Relaxed structures: amorphous W50B39Co11

A learned potential made each cell by melting and quenching, and DFT then relaxed it at 0 K.

A cell of the glass, with its volume free (39 B, 11 Co and 50 W atoms), relaxed in r2SCAN:
100
Lattice="10.4586 0 0 0 10.4586 0 0 0 10.4586" pbc="T T T"
B 1.308 3.026 0.043
Co 5.705 8.848 0.056
B 1.715 9.381 0.216
B 5.09 6.349 0.379
W 7.755 0.724 0.69
B 9.77 4.186 0.865
W 9.408 6.417 0.984
W 1.906 1.07 1.115
W 7.577 4.023 1.094
Co 3.566 9.578 1.108
B 3.579 5.51 1.187
W 10.175 9.447 1.437
W 3.461 3.169 1.577
W 6.848 7.228 1.635
B 7.867 9.113 1.578
W 9.927 2.013 1.707
Co 5.799 2.287 1.691
W 1.321 4.752 1.653
W 1.739 7.458 1.672
B 4.168 1.037 1.87
Co 4.335 7.252 1.992
B 1.75 9.586 2.354
W 5.578 4.85 2.537
W 5.772 10.024 2.456
B 7.857 5.654 2.826
B 3.274 8.736 2.916
W 9.61 4.356 3.219
W 8.381 0.044 3.315
B 0.691 6.292 3.308
W 9.201 7.68 3.255
Co 2.985 0.281 3.353
B 5.598 7.811 3.546
W 1.777 2.679 3.56
W 3.297 5.225 3.558
W 7.329 2.606 3.677
B 9.449 2.07 3.906
W 0.475 0.403 4.03
B 7.038 6.845 3.955
W 4.646 1.997 4.087
B 3.776 7.439 4.057
B 1.206 4.73 4.27
W 1.579 8.328 4.372
B 6.404 0.605 4.579
W 4.51 9.513 4.826
Co 5.285 4.116 4.905
W 7.667 4.954 5.123
B 8.324 7.149 5.176
W 7.059 8.978 5.251
W 10.303 6.121 5.437
Co 9.614 9.016 5.375
W 0.044 3.097 5.606
W 5.342 6.754 5.567
W 8.46 0.937 5.851
W 2.78 3.709 5.936
W 2.55 6.323 5.919
B 1.071 9.783 5.935
W 2.616 1.094 6.005
B 4.693 2.614 6.297
B 0.31 0.886 6.425
Co 6.732 2.751 6.361
W 5.389 0.473 6.951
Co 0.735 8.026 6.962
W 3.16 8.943 7.009
B 0.98 4.739 7.158
W 5.247 4.735 7.345
B 7.167 5.712 7.311
W 8.613 7.45 7.3
W 9.123 4.385 7.418
B 7.501 9.662 7.37
B 9.67 1.84 7.525
B 3.956 6.792 7.646
B 1.008 10.037 7.621
B 0.07 6.26 7.722
W 5.876 7.992 7.853
B 2.225 7.17 7.994
Co 3.848 2.47 8.083
W 1.253 2.571 8.135
B 9.913 9.129 8.06
W 7.665 1.219 8.422
B 5.816 2.522 8.357
W 2.919 4.924 8.544
Co 7.224 3.871 8.793
B 4.631 9.609 8.756
B 6.389 9.953 8.948
W 2.682 0.195 9.013
B 4.827 6.174 9.101
B 9.273 6.381 9.153
W 10.405 0.183 9.532
W 0.491 4.915 9.495
W 7.038 6.263 9.581
W 0.608 7.738 9.558
W 9.391 2.653 9.677
W 8.287 8.84 9.66
B 2.912 2.431 9.849
B 8.768 4.814 9.822
W 3.444 7.809 9.756
W 4.96 1.044 10.066
B 6.679 2.486 10.145
W 4.995 4.059 10.135
B 2.107 6.068 10.422

A cell of the glass, with its volume free (39 B, 11 Co and 50 W atoms), relaxed in r2SCAN:
100
Lattice="10.467 0 0 0 10.467 0 0 0 10.467" pbc="T T T"
W 8.192 7.285 0.022
B 9.5 9.27 0.045
W 1.913 4.263 0.141
W 7.337 10.139 0.104
B 2.357 0.662 0.492
B 7.816 1.804 0.585
B 8.304 4.755 0.554
W 4.553 0.978 1.011
B 3.674 7.01 1.023
W 10.299 5.647 1.091
W 5.62 8.488 1.148
W 6.201 5.565 1.151
W 9.68 2.881 1.391
B 3.793 5.145 1.395
W 0.191 0.306 1.458
W 2.786 8.97 1.475
B 8.769 9.27 1.633
B 4.04 3.166 1.752
W 0.149 8.124 1.752
Co 8.349 0.878 2.239
W 6.363 2.653 2.315
B 6.069 0.197 2.441
W 2.204 1.931 2.368
B 2.651 4.097 2.485
B 7.359 9.564 2.526
W 1.989 6.24 2.562
W 7.71 7.322 2.627
B 4.407 9.73 2.689
W 8.221 4.734 2.913
W 4.658 6.576 3.061
B 5.913 4.67 3.297
B 1.074 9.712 3.367
B 8.511 2.622 3.555
W 0.504 4.058 3.598
Co 4.223 3.458 3.723
Co 10.003 6.536 3.697
W 9.186 9.269 3.943
W 10.363 1.321 4.047
W 5.883 8.802 3.998
B 2.21 0.399 4.107
B 0.744 8.132 4.106
W 4.532 0.972 4.174
B 2.531 4.543 4.306
W 7.372 0.792 4.449
W 2.986 8.672 4.355
W 6.605 6.095 4.917
B 8.452 7.256 4.942
W 6.655 3.376 5.049
W 2.376 2.342 5.271
W 1.564 6.415 5.336
B 4.725 7.26 5.283
B 8.779 2.395 5.373
W 9.233 4.882 5.625
B 5.872 10.283 5.556
B 3.006 0.114 5.654
W 4.052 5.014 5.771
W 0.858 9.996 5.77
B 4.561 2.779 5.908
Co 10.071 7.721 5.987
Co 1.34 4.346 6.391
W 7.3 8.802 6.396
B 3.427 7.147 6.454
W 8.87 0.419 6.606
W 4.45 9.17 6.647
B 7.068 4.902 6.783
W 0.257 2.189 6.927
Co 8.214 6.586 7.035
W 5.816 1.268 7.09
W 5.598 6.734 7.391
B 10.019 4.202 7.532
W 1.731 8.183 7.516
W 8.061 2.966 7.55
Co 5.522 3.795 7.594
W 2.761 0.381 7.877
W 3.091 2.987 7.865
B 0.397 0.131 7.963
W 2.876 5.604 8.153
W 0.074 6.203 8.261
W 9.233 8.777 8.328
B 7.308 10.386 8.312
B 1.09 4.012 8.419
B 7.324 7.562 8.505
B 4.563 1.716 9.084
W 7.176 5.04 9.106
Co 5.218 10.294 9.152
W 9.126 1.069 9.307
B 5.015 5.83 9.304
W 3.924 7.998 9.339
Co 9.831 3.981 9.514
Co 6.498 2.056 9.57
W 1.044 1.937 9.684
B 6.087 7.198 9.676
W 1.188 9.541 9.767
B 8.14 3.137 10.002
B 10.36 7.617 10.041
B 3.107 2.165 10.118
B 3.437 10.03 10.06
W 4.73 3.768 10.183
B 3.545 5.806 10.246
Co 1.782 7.015 10.283

A cell of the glass, with its volume free (39 B, 11 Co and 50 W atoms), relaxed in r2SCAN:
100
Lattice="10.5074 0 0 0 10.5074 0 0 0 10.5074" pbc="T T T"
B 7.178 0.323 0.192
W 0.627 0.56 0.358
W 9.436 3.382 0.515
W 9.993 8.204 0.489
W 5.553 7.209 0.619
W 3.971 2.078 0.676
W 0.998 6.078 0.689
W 6.603 2.46 0.896
W 3.809 4.784 1.015
W 6.913 5.03 1.004
Co 1.582 3.454 1.065
B 1.686 9.199 1.074
W 3.125 7.479 1.379
W 7.613 8.817 1.397
B 1.993 1.676 1.652
W 8.776 0.862 1.847
Co 9.084 5.728 1.792
W 5.613 10.467 1.75
B 0.111 4.418 2.156
B 7.001 6.922 2.382
B 9.532 9.378 2.464
W 2.864 10.407 2.48
Co 1.062 8.278 2.743
Co 5.388 3.582 2.792
Co 8.276 3.371 2.857
B 0.179 6.355 2.854
B 4.722 1.588 2.973
Co 3.007 2.632 3.004
W 0.333 2.263 3.081
W 2.079 5.321 3.126
W 4.871 5.919 3.212
W 4.987 8.45 3.292
Co 6.737 1.64 3.454
W 9.023 7.53 3.59
B 2.927 7.385 3.693
W 7.456 5.472 3.989
B 3.624 4.239 4.113
B 8.828 1.479 4.159
W 7.721 9.883 4.156
W 0.027 10.186 4.201
B 1.929 1.085 4.257
B 6.6 3.498 4.337
W 10.081 4.652 4.304
W 5.026 0.11 4.866
B 5.588 6.943 5.026
W 0.909 7.138 4.996
W 2.622 9.302 4.96
W 4.659 2.638 5.147
W 1.925 3.206 5.245
B 6.045 8.671 5.212
B 9.481 8.635 5.557
B 2.92 0.979 5.684
Co 9.948 2.412 5.726
W 3.345 6.025 5.719
B 9.409 6.328 5.718
B 8.917 0.561 5.754
W 7.338 2.247 6.021
W 7.55 7.385 6.127
W 5.884 4.901 6.187
B 0.583 9.266 6.195
Co 8.468 4.557 6.289
B 5.539 1.217 6.792
W 6.988 9.992 6.846
B 2.016 10.381 6.843
W 0.512 5.198 6.985
B 2.196 1.664 7.079
W 4.887 7.79 7.142
B 5.422 2.881 7.341
B 0.951 2.855 7.426
W 2.235 8.09 7.396
B 8.539 0.948 7.489
W 3.3 3.806 7.464
B 8.836 6.069 7.456
W 9.995 7.961 7.715
W 0.174 0.619 7.764
B 7.053 3.749 7.81
B 4.651 5.658 7.755
W 4.1 10.35 7.759
W 9.184 2.987 8.208
B 7.63 8.329 8.176
W 6.803 6.205 8.617
W 6.618 1.553 8.775
B 1.942 10.154 8.753
B 0.938 6.573 8.857
Co 2.282 1.801 9.062
W 3.149 6.132 9.168
B 0.322 9.464 9.215
W 5.29 4.041 9.287
W 1.141 4.243 9.286
B 3.92 8.218 9.333
W 8.676 9.981 9.334
W 6.004 9.213 9.447
B 0.327 2.201 9.451
B 7.577 3.944 9.567
W 9.295 5.757 9.615
B 3.178 3.569 9.713
B 8.007 7.761 9.809
Co 1.779 8.269 9.813
B 8.387 1.576 10.218
W 3.533 10.168 10.37

A cell of the glass, with its volume free (39 B, 11 Co and 50 W atoms), relaxed in r2SCAN:
100
Lattice="10.4642 0 0 0 10.4642 0 0 0 10.4642" pbc="T T T"
Co 9.154 6.12 0.055
W 0.909 10.132 0.099
Co 2.795 1.306 0.458
W 6.791 4.899 0.579
B 6.503 8.763 0.606
Co 9.055 1.043 0.772
B 3.095 9.746 0.877
W 4.966 6.805 0.955
W 0.68 2.448 1.114
B 9.991 7.915 1.092
B 2.371 6.136 1.225
B 0.442 6.292 1.334
W 4.953 0.583 1.521
Co 7.187 2.583 1.627
W 3.389 4.153 1.606
B 1.238 4.662 1.845
W 7.783 7.505 1.899
W 1.712 8.177 1.932
B 5.201 2.777 2.018
W 9.448 4.584 2.058
W 7.384 10.352 2.132
B 5.747 8.725 2.155
B 3.897 8.935 2.363
W 9.922 9.822 2.425
B 7.367 5.422 2.568
W 2.299 0.103 2.921
Co 10.068 7.149 3.049
W 8.981 2.13 3.357
W 5.566 4.534 3.497
B 0.418 1.101 3.613
W 3.725 2.139 3.624
W 1.334 3.207 3.551
W 1.952 5.934 3.607
W 5.065 7.188 3.644
B 7.959 4.233 3.662
B 6.941 8.591 3.786
W 6.38 1.916 4.028
W 5.158 10.024 3.951
B 8.81 8.51 4.062
B 3.266 4.231 4.388
W 7.733 6.491 4.465
W 2.838 8.364 4.592
W 10.039 4.934 4.735
Co 7.853 10.21 4.704
B 1.705 1.346 4.837
B 9.824 7.318 4.955
W 0.269 9.745 5.02
B 8.11 1.642 5.543
B 5.896 5.758 5.455
W 3.395 0.293 5.791
W 10.318 2.22 5.762
W 7.547 3.876 5.782
W 4.68 3.139 5.936
W 3.738 5.955 5.878
B 5.677 0.52 5.975
W 5.849 8.331 6.016
B 9.056 0.285 6.199
W 1.735 4.252 6.188
B 9.231 6.261 6.246
W 0.986 7.109 6.375
B 6.565 1.988 6.625
W 8.718 8.411 6.564
B 1.586 1.141 6.709
B 1.695 9.402 6.706
B 5.387 4.964 6.975
B 3.033 2.104 7.234
W 7.285 6.139 7.307
W 3.459 8.244 7.327
B 4.882 10.005 7.276
W 7.192 10.384 7.579
W 9.999 4.756 7.698
W 8.617 2.239 7.788
W 10.341 10.422 7.936
Co 4.934 1.452 7.958
B 7.068 8.191 8.186
B 10.108 8.229 8.217
W 3.594 4.033 8.31
Co 2.145 6.113 8.269
B 1.35 8.664 8.357
W 2.774 0.071 8.538
W 1.145 2.529 8.496
W 6.384 3.711 8.491
W 4.909 6.464 8.613
B 8.762 7.152 8.721
B 8.083 5.263 9.114
B 8.678 0.616 9.293
W 5.355 9.321 9.33
B 10.133 1.476 9.651
B 4.472 0.911 9.829
Co 0.457 7.496 9.826
Co 7.022 7.157 9.871
W 6.762 1.367 9.97
W 2.859 7.944 9.978
W 8.985 3.429 10.133
W 1.087 4.871 10.128
W 8.648 9.066 10.082
B 2.561 3.097 10.188
B 4.785 4.807 10.173
B 3.275 5.701 10.151
Co 4.757 2.815 10.414

A cell of the glass, with its volume free (39 B, 11 Co and 50 W atoms), relaxed in r2SCAN:
100
Lattice="10.4712 0 0 0 10.4712 0 0 0 10.4712" pbc="T T T"
W 7.681 6.091 0.027
Co 7.893 1.409 0.185
W 1.216 7.901 0.293
B 3.919 0.797 0.446
W 10.43 2.004 0.633
B 7.684 8.318 0.758
W 9.61 9.826 0.78
W 3.249 6.239 0.895
W 5.527 2.292 1.192
B 2.071 2.556 1.188
Co 5.688 5.027 1.17
W 5.427 7.751 1.171
W 1.886 0.049 1.521
W 8.123 3.595 1.549
Co 9.395 7.371 1.587
B 6.839 0.556 1.85
B 3.435 1.644 1.992
Co 0.588 3.857 2.107
B 9.32 5.417 2.133
B 6.976 9.223 2.159
W 4.734 10.138 2.266
Co 8.608 1.211 2.449
W 3.55 3.888 2.361
W 1.02 6.211 2.38
B 0.472 8.609 2.411
B 10.439 0.58 2.713
B 4.863 6.146 2.84
W 7.337 6.634 2.786
W 2.838 8.243 2.889
B 6.777 1.942 2.967
B 9.983 2.38 3.206
B 3.067 5.905 3.206
Co 8.978 9.322 3.168
W 6.167 4.137 3.497
B 8.316 4.726 3.46
W 1.628 2.03 3.599
B 2.995 0.071 3.71
B 1.928 4.429 3.751
Co 5.366 8.064 3.819
W 4.711 1.876 4.065
W 6.91 10.44 4.169
W 10.027 7.3 4.293
W 10.305 4.542 4.356
B 3.937 6.759 4.416
W 0.881 9.806 4.494
B 4.639 9.986 4.476
W 8.16 2.623 4.589
W 3.916 4.462 4.916
Co 1.902 6.202 4.859
B 10.318 2.402 5.088
W 7.614 7.837 5.112
B 9.043 9.604 5.14
Co 2.856 0.82 5.627
W 7.96 5.289 5.569
B 0.983 1.323 5.66
B 5.698 8.924 5.692
B 1.157 7.796 5.815
W 3.382 8.52 5.751
B 7.312 1.252 6.059
W 5.388 6.533 6.121
B 3.964 2.529 6.189
W 1.765 3.634 6.241
B 9.75 3.629 6.349
W 5.202 0.539 6.414
W 6.136 3.289 6.37
W 9.497 0.952 6.706
B 2.485 5.917 6.707
Co 7.459 9.748 6.652
B 1.247 10.385 6.793
W 0.053 5.896 6.907
W 9.916 8.676 6.997
W 4.17 4.439 7.629
B 6.414 5.174 7.637
B 3.709 6.875 7.64
B 2.145 1.517 7.698
Co 3.068 10.21 7.731
W 7.586 7.153 7.782
W 8.471 4.372 8.039
W 1.865 8.1 7.962
W 5.26 8.864 8.056
W 7.062 1.375 8.293
W 0.229 2.882 8.431
B 2.485 3.058 8.511
W 4.4 1.611 8.778
W 2.078 5.49 8.921
B 9.197 6.189 8.871
B 0.267 6.909 8.988
W 8.295 9.62 8.994
W 0.859 0.095 9.107
B 9.307 1.217 9.143
B 10.297 8.635 9.246
W 5.12 6.343 9.298
W 6.453 3.681 9.511
B 6.727 8.024 9.713
B 8.756 2.973 9.754
B 1.569 3.381 10.126
W 3.775 3.827 10.249
W 3.463 9.216 10.178
W 10.313 5.115 10.412
W 6.094 10.161 10.403

A cell of the glass, with its volume free (39 B, 11 Co and 50 W atoms), relaxed in r2SCAN:
100
Lattice="10.4779 0 0 0 10.4779 0 0 0 10.4779" pbc="T T T"
B 2.717 0.957 0.065
W 6.149 5.218 0.09
W 4.526 10.035 0.1
Co 3.458 5.636 0.195
B 5.201 3.272 0.301
B 5.502 1.596 0.478
B 2.58 7.468 0.593
B 6.411 9.155 0.714
W 9.02 5.178 0.757
W 7.829 7.567 0.984
W 4.979 7.377 1.232
W 9.44 9.857 1.155
Co 6.917 0.526 1.283
W 0.91 1.504 1.269
W 8.868 2.296 1.494
B 2.812 0.045 1.596
W 1.383 4.358 1.574
W 0.505 7.389 1.64
W 3.578 2.236 1.777
B 2.772 6.441 1.935
W 6.282 2.926 2.179
B 1.015 9.758 2.195
Co 2.847 8.629 2.352
B 7.282 9.384 2.361
B 8.113 4.05 2.577
B 8.283 0.331 2.695
W 4.089 4.769 2.654
W 6.773 5.69 2.744
W 4.912 0.257 2.973
B 0.143 2.964 2.96
Co 9.032 7.197 3.129
B 6.814 7.921 3.238
Co 2.209 0.535 3.412
W 10.243 0.875 3.63
B 8.913 2.864 3.607
W 9.814 4.983 3.657
W 1.711 6.348 3.844
W 4.565 7.204 3.848
W 2.043 3.133 4.121
B 3.625 1.462 4.35
W 0.956 8.879 4.252
W 8.601 9.269 4.268
W 7.243 1.286 4.42
Co 4.976 2.931 4.447
B 5.488 5.178 4.671
W 7.397 3.884 4.984
W 6.076 9.282 4.98
W 7.273 6.625 5.204
W 3.431 9.719 5.151
B 5.064 0.924 5.366
B 2.853 7.577 5.373
W 10.052 2.957 5.55
W 3.356 5.042 5.453
B 0.726 5.084 5.498
B 9.318 0.711 5.674
W 10.091 7.146 5.744
Co 0.968 0.562 5.949
B 9.071 5.159 5.972
B 9.892 9.498 6.103
B 8.168 2.058 6.282
B 8.338 8.368 6.33
B 1.634 3.82 6.368
W 3.287 2.092 6.544
W 4.794 7.231 6.577
Co 7.833 10.257 6.665
W 5.45 4.308 6.842
B 6.639 8.349 6.963
B 3.046 8.574 7.046
W 6.223 1.856 7.131
W 1.935 6.5 7.103
B 2.628 10.461 7.135
Co 0.064 4.812 7.447
B 0.738 2.832 7.491
Co 8.248 6.743 7.605
W 4.936 9.998 7.606
W 0.943 8.944 7.661
W 8.06 4.099 7.802
W 9.439 1.42 7.914
B 8.008 8.661 8.012
B 6.569 5.764 8.265
Co 4.587 5.759 8.541
W 2.455 4.099 8.553
W 1.451 1.115 8.736
B 2.937 9.841 8.715
B 9.522 5.565 9.004
W 3.46 7.789 9.114
B 5.94 0.832 9.221
W 4.14 2.051 9.224
W 6.238 7.836 9.196
B 10.162 10.107 9.333
B 7.89 6.116 9.489
W 9.576 7.848 9.49
W 7.844 10.199 9.453
B 4.406 4.177 9.611
W 10.434 3.419 9.695
W 7.381 2.485 9.805
W 1.1 6.138 9.782
B 9.58 1.231 10.132
B 2.16 2.727 10.343
W 1.563 9.37 10.473
